Relaxed structures: Cs2Li3At5

Biaxial strain was applied to Cs2Li3At5 in the (100) plane. Positive strain is tensile. Indices refer to the conventional cell of the ordered crystal (C2/m). The atoms and the rest of the lattice relaxed, so that the only stress is the imposed one.

Cs2Li3At5 (C2/m), relaxed in optB88-vdW (CP2K):
{"group": "C2/m", "cell": {"a": 17.255, "b": 4.834, "c": 11.283, "beta": 115.78}, "sites": [["At", "2d", 0, 0.5, 0.5], ["At", "4i", 0.1041, 0.5, 0.9424], ["At", "4i", 0.1452, 0, 0.3112], ["Cs", "4i", 0.1824, 0, 0.7249], ["Li", "2a", 0, 0, 0], ["Li", "4i", 0.0516, 0.5, 0.2915]]}

Cs2Li3At5 (C2/m), +1.2% biaxial strain in the (100) plane, relaxed in HSE06 (our DFT code):
{"group": "C2/m", "cell": {"a": 17.098, "b": 4.922, "c": 11.461, "beta": 115.35}, "sites": [["At", "2d", 0, 0.5, 0.5], ["At", "4i", 0.1027, 0.5, 0.9393], ["At", "4i", 0.1377, 0, 0.2938], ["Cs", "4i", 0.1825, 0, 0.7305], ["Li", "2a", 0, 0, 0], ["Li", "4i", 0.0502, 0.5, 0.2908]]}

Cs2Li3At5 (C2/m), +1.2% biaxial strain in the (100) plane, relaxed in PBEsol (our DFT code):
{"group": "C2/m", "cell": {"a": 16.728, "b": 4.846, "c": 11.09, "beta": 115.26}, "sites": [["At", "2d", 0, 0.5, 0.5], ["At", "4i", 0.1052, 0.5, 0.9444], ["At", "4i", 0.1432, 0, 0.3023], ["Cs", "4i", 0.1802, 0, 0.7264], ["Li", "2a", 0, 0, 0], ["Li", "4i", 0.0521, 0.5, 0.2883]]}

Cs2Li3At5 (C2/m), +1.2% biaxial strain in the (100) plane, relaxed in r2SCAN (our DFT code):
{"group": "C2/m", "cell": {"a": 17.05, "b": 4.921, "c": 11.451, "beta": 115.65}, "sites": [["At", "2d", 0, 0.5, 0.5], ["At", "4i", 0.104, 0.5, 0.9401], ["At", "4i", 0.1411, 0, 0.3011], ["Cs", "4i", 0.182, 0, 0.7283], ["Li", "2a", 0, 0, 0], ["Li", "4i", 0.0512, 0.5, 0.292]]}

Cs2Li3At5 (C2/m), +1.2% biaxial strain in the (100) plane, relaxed in optB88-vdW (CP2K):
{"group": "C2/m", "cell": {"a": 17.086, "b": 4.896, "c": 11.42, "beta": 116.06}, "sites": [["At", "2d", 0, 0.5, 0.5], ["At", "4i", 0.1042, 0.5, 0.9412], ["At", "4i", 0.1449, 0, 0.3089], ["Cs", "4i", 0.1818, 0, 0.7268], ["Li", "2a", 0, 0, 0], ["Li", "4i", 0.0525, 0.5, 0.2931]]}

Cs2Li3At5 (C2/m), +2.4% biaxial strain in the (100) plane, relaxed in HSE06 (our DFT code):
{"group": "C2/m", "cell": {"a": 16.951, "b": 4.98, "c": 11.597, "beta": 115.54}, "sites": [["At", "2d", 0, 0.5, 0.5], ["At", "4i", 0.1029, 0.5, 0.9382], ["At", "4i", 0.1365, 0, 0.2903], ["Cs", "4i", 0.1819, 0, 0.733], ["Li", "2a", 0, 0, 0], ["Li", "4i", 0.0506, 0.5, 0.2917]]}

Cs2Li3At5 (C2/m), +2.4% biaxial strain in the (100) plane, relaxed in PBEsol (our DFT code):
{"group": "C2/m", "cell": {"a": 16.552, "b": 4.903, "c": 11.222, "beta": 115.4}, "sites": [["At", "2d", 0, 0.5, 0.5], ["At", "4i", 0.1054, 0.5, 0.9431], ["At", "4i", 0.1421, 0, 0.2981], ["Cs", "4i", 0.1794, 0, 0.729], ["Li", "2a", 0, 0, 0], ["Li", "4i", 0.0527, 0.5, 0.2896]]}

Cs2Li3At5 (C2/m), +2.4% biaxial strain in the (100) plane, relaxed in r2SCAN (our DFT code):
{"group": "C2/m", "cell": {"a": 16.891, "b": 4.979, "c": 11.586, "beta": 115.86}, "sites": [["At", "2d", 0, 0.5, 0.5], ["At", "4i", 0.1044, 0.5, 0.9392], ["At", "4i", 0.1403, 0, 0.2978], ["Cs", "4i", 0.1815, 0, 0.7306], ["Li", "2a", 0, 0, 0], ["Li", "4i", 0.0517, 0.5, 0.2931]]}

Cs2Li3At5 (C2/m), +2.4% biaxial strain in the (100) plane, relaxed in optB88-vdW (CP2K):
{"group": "C2/m", "cell": {"a": 16.925, "b": 4.954, "c": 11.555, "beta": 116.36}, "sites": [["At", "2d", 0, 0.5, 0.5], ["At", "4i", 0.1042, 0.5, 0.9399], ["At", "4i", 0.1446, 0, 0.3066], ["Cs", "4i", 0.1812, 0, 0.729], ["Li", "2a", 0, 0, 0], ["Li", "4i", 0.0536, 0.5, 0.295]]}

Cs2Li3At5 (C2/m), +3.6% biaxial strain in the (100) plane, relaxed in HSE06 (our DFT code):
{"group": "C2/m", "cell": {"a": 16.808, "b": 5.038, "c": 11.734, "beta": 115.75}, "sites": [["At", "2d", 0, 0.5, 0.5], ["At", "4i", 0.1032, 0.5, 0.9372], ["At", "4i", 0.1355, 0, 0.287], ["Cs", "4i", 0.1812, 0, 0.7354], ["Li", "2a", 0, 0, 0], ["Li", "4i", 0.051, 0.5, 0.2924]]}

Cs2Li3At5 (C2/m), +3.6% biaxial strain in the (100) plane, relaxed in PBEsol (our DFT code):
{"group": "C2/m", "cell": {"a": 16.373, "b": 4.961, "c": 11.354, "beta": 115.55}, "sites": [["At", "2d", 0, 0.5, 0.5], ["At", "4i", 0.1057, 0.5, 0.942], ["At", "4i", 0.1411, 0, 0.2942], ["Cs", "4i", 0.1786, 0, 0.7317], ["Li", "2a", 0, 0, 0], ["Li", "4i", 0.0533, 0.5, 0.2909]]}

Cs2Li3At5 (C2/m), +3.6% biaxial strain in the (100) plane, relaxed in r2SCAN (our DFT code):
{"group": "C2/m", "cell": {"a": 16.728, "b": 5.038, "c": 11.722, "beta": 116.09}, "sites": [["At", "2d", 0, 0.5, 0.5], ["At", "4i", 0.1045, 0.5, 0.9381], ["At", "4i", 0.1395, 0, 0.2948], ["Cs", "4i", 0.1806, 0, 0.7329], ["Li", "2a", 0, 0, 0], ["Li", "4i", 0.0524, 0.5, 0.2941]]}

Cs2Li3At5 (C2/m), +3.6% biaxial strain in the (100) plane, relaxed in optB88-vdW (CP2K):
{"group": "C2/m", "cell": {"a": 16.766, "b": 5.012, "c": 11.69, "beta": 116.67}, "sites": [["At", "2d", 0, 0.5, 0.5], ["At", "4i", 0.1041, 0.5, 0.9385], ["At", "4i", 0.1445, 0, 0.3043], ["Cs", "4i", 0.1805, 0, 0.7312], ["Li", "2a", 0, 0, 0], ["Li", "4i", 0.0548, 0.5, 0.297]]}

Cs2Li3At5 (C2/m), +3.6% biaxial strain in the (100) plane, other dimensions held, relaxed in HSE06 (our DFT code):
{"group": "C2/m", "cell": {"a": 17.397, "b": 5.038, "c": 11.733, "beta": 116.01}, "sites": [["At", "2d", 0, 0.5, 0.5], ["At", "4i", 0.102, 0.5, 0.9368], ["At", "4i", 0.1334, 0, 0.2855], ["Cs", "4i", 0.1828, 0, 0.7352], ["Li", "2a", 0, 0, 0], ["Li", "4i", 0.0496, 0.5, 0.2915]]}

Cs2Li3At5 (C2/m), +3.6% biaxial strain in the (100) plane, other dimensions held, relaxed in PBEsol (our DFT code):
{"group": "C2/m", "cell": {"a": 17.018, "b": 4.961, "c": 11.353, "beta": 115.85}, "sites": [["At", "2d", 0, 0.5, 0.5], ["At", "4i", 0.1035, 0.5, 0.9414], ["At", "4i", 0.1392, 0, 0.2928], ["Cs", "4i", 0.1805, 0, 0.7313], ["Li", "2a", 0, 0, 0], ["Li", "4i", 0.0523, 0.5, 0.2904]]}

Cs2Li3At5 (C2/m), +3.6% biaxial strain in the (100) plane, other dimensions held, relaxed in r2SCAN (our DFT code):
{"group": "C2/m", "cell": {"a": 17.337, "b": 5.038, "c": 11.722, "beta": 116.26}, "sites": [["At", "2d", 0, 0.5, 0.5], ["At", "4i", 0.1031, 0.5, 0.9376], ["At", "4i", 0.1373, 0, 0.2929], ["Cs", "4i", 0.1824, 0, 0.7322], ["Li", "2a", 0, 0, 0], ["Li", "4i", 0.0509, 0.5, 0.293]]}

Cs2Li3At5 (C2/m), +3.6% biaxial strain in the (100) plane, other dimensions held, relaxed in optB88-vdW (CP2K):
{"group": "C2/m", "cell": {"a": 17.359, "b": 5.012, "c": 11.691, "beta": 116.59}, "sites": [["At", "2d", 0, 0.5, 0.5], ["At", "4i", 0.1028, 0.5, 0.9382], ["At", "4i", 0.1422, 0, 0.302], ["Cs", "4i", 0.1821, 0, 0.7299], ["Li", "2a", 0, 0, 0], ["Li", "4i", 0.053, 0.5, 0.2952]]}
